Relaxed structures: P6/mmm AlB2(10-11) on I-42m Cu2HgSiTe4(001)

3 cells of AlB2(10-11) on 1 of Cu2HgSiTe4(001), with [01-1-1] along [100]; the film is strained by +3.9% and −3.4% in the plane and −1.0% along its normal. The learned potential PET-MAD placed the film on the substrate, for up to three pairs of terminations. DFT then relaxed up to 6 Å on each side of the interface, with the rest of the substrate held and the rest of the film rigid, and the same atoms of each slab alone.

The interface (18 Al, 36 B, 8 Cu, 4 Hg, 4 Si and 16 Te atoms), relaxed in r2SCAN+rVV10:
86
Lattice="6.1213 0 0 0 6.1213 0 0 0 48" pbc="T T F"
Cu 3.059 0.046 7.015
Te 4.968 1.529 7.043
Te 1.196 4.625 7.043
Hg 3.053 3.045 8.541
Si 6.12 6.12 8.707
Te 1.426 1.411 10.267
Te 4.687 4.707 10.259
Cu 3.061 0 11.612
Cu 0 3.061 11.612
Te 4.463 1.659 12.963
Te 1.659 4.463 12.963
Hg 0 0 14.561
Si 3.061 3.061 14.561
Te 1.659 1.659 16.158
Te 4.463 4.463 16.158
Cu 3.061 0 17.509
Cu 0 3.061 17.509
Te 4.719 1.402 18.86
Te 1.402 4.719 18.86
Si 0 0 20.457
Hg 3.061 3.061 20.457
Te 1.402 1.402 22.055
Te 4.719 4.719 22.055
Cu 3.061 0 23.406
Cu 0 3.061 23.406
Te 4.468 1.648 24.724
Te 1.642 4.476 24.744
Si 3.01 3.017 26.308
Hg 6.009 6.107 26.362
Te 1.898 1.351 27.908
Te 4.606 4.204 27.922
Cu 6.097 2.45 29.224
B 4.471 1.921 30.71
Al 2.252 2.067 30.732
B 0.371 3.994 30.746
Al 0.22 0.077 30.793
Al 4.199 4.219 30.756
B 2.445 5.967 30.773
B 3.909 0.435 31.28
B 5.924 2.517 31.324
B 1.874 4.508 31.295
B 0.668 1.646 32.59
B 2.696 3.682 32.608
B 4.734 5.736 32.606
Al 4.425 1.949 32.905
Al 0.354 4.002 32.917
Al 2.4 6.031 32.939
B 0.046 0.218 33.261
B 2.093 2.254 33.262
B 4.115 4.311 33.273
B 2.897 1.447 34.588
B 4.944 3.481 34.574
B 0.857 5.529 34.582
Al 0.542 1.759 34.883
Al 2.584 3.797 34.893
Al 4.627 5.843 34.893
B 2.297 0.006 35.244
B 4.338 2.046 35.244
B 0.257 4.087 35.244
B 5.12 1.264 36.573
B 1.039 3.304 36.573
B 3.079 5.344 36.573
Al 2.769 1.573 36.912
Al 4.809 3.614 36.912
Al 0.729 5.654 36.912
B 0.429 1.875 37.252
B 2.469 3.915 37.252
B 4.51 5.956 37.252
B 1.236 1.065 38.567
B 3.277 3.105 38.567
B 5.317 5.146 38.567
Al 4.976 1.405 38.86
Al 0.895 3.446 38.86
Al 2.935 5.486 38.86
B 2.674 1.669 39.211
B 4.715 3.709 39.211
B 0.634 5.75 39.211
B 3.467 0.872 40.564
B 5.508 2.913 40.564
B 1.427 4.953 40.564
Al 1.041 1.257 40.898
Al 3.082 3.298 40.898
Al 5.122 5.338 40.898
B 4.955 1.425 41.056
B 0.875 3.466 41.056
B 2.915 5.506 41.056

The strained slab of P6/mmm AlB2(10-11) alone (18 Al and 36 B atoms), relaxed in r2SCAN+rVV10:
54
Lattice="6.1213 0 0 0 6.1213 0 0 0 24" pbc="T T F"
B 4.463 1.905 6.833
B 0.382 3.945 6.834
B 2.423 5.985 6.834
Al 0.2 0.047 6.903
Al 2.24 2.087 6.903
Al 4.28 4.128 6.903
B 3.893 0.435 7.362
B 5.933 2.474 7.362
B 1.852 4.515 7.362
B 0.641 1.646 8.682
B 2.681 3.687 8.681
B 4.721 5.726 8.682
Al 4.429 1.938 9.014
Al 0.348 3.979 9.014
Al 2.389 6.019 9.014
B 0.028 0.217 9.351
B 2.069 2.258 9.352
B 4.109 4.298 9.352
B 2.885 1.442 10.665
B 4.925 3.483 10.665
B 0.844 5.523 10.665
Al 0.532 1.754 10.974
Al 2.572 3.795 10.974
Al 4.613 5.835 10.974
B 2.286 0 11.33
B 4.327 2.041 11.33
B 0.246 4.081 11.33
B 5.108 1.258 12.66
B 1.027 3.299 12.66
B 3.068 5.339 12.66
Al 2.758 1.568 12.998
Al 4.798 3.608 12.998
Al 0.717 5.649 12.998
B 0.418 1.869 13.338
B 2.458 3.91 13.338
B 4.498 5.95 13.338
B 1.225 1.06 14.653
B 3.266 3.1 14.653
B 5.306 5.14 14.653
Al 4.965 1.4 14.947
Al 0.884 3.441 14.947
Al 2.924 5.481 14.947
B 2.663 1.664 15.297
B 4.704 3.704 15.297
B 0.623 5.745 15.297
B 3.456 0.867 16.651
B 5.497 2.907 16.651
B 1.416 4.948 16.651
Al 1.03 1.252 16.985
Al 3.07 3.292 16.985
Al 5.111 5.333 16.985
B 4.944 1.42 17.143
B 0.863 3.46 17.143
B 2.904 5.501 17.143
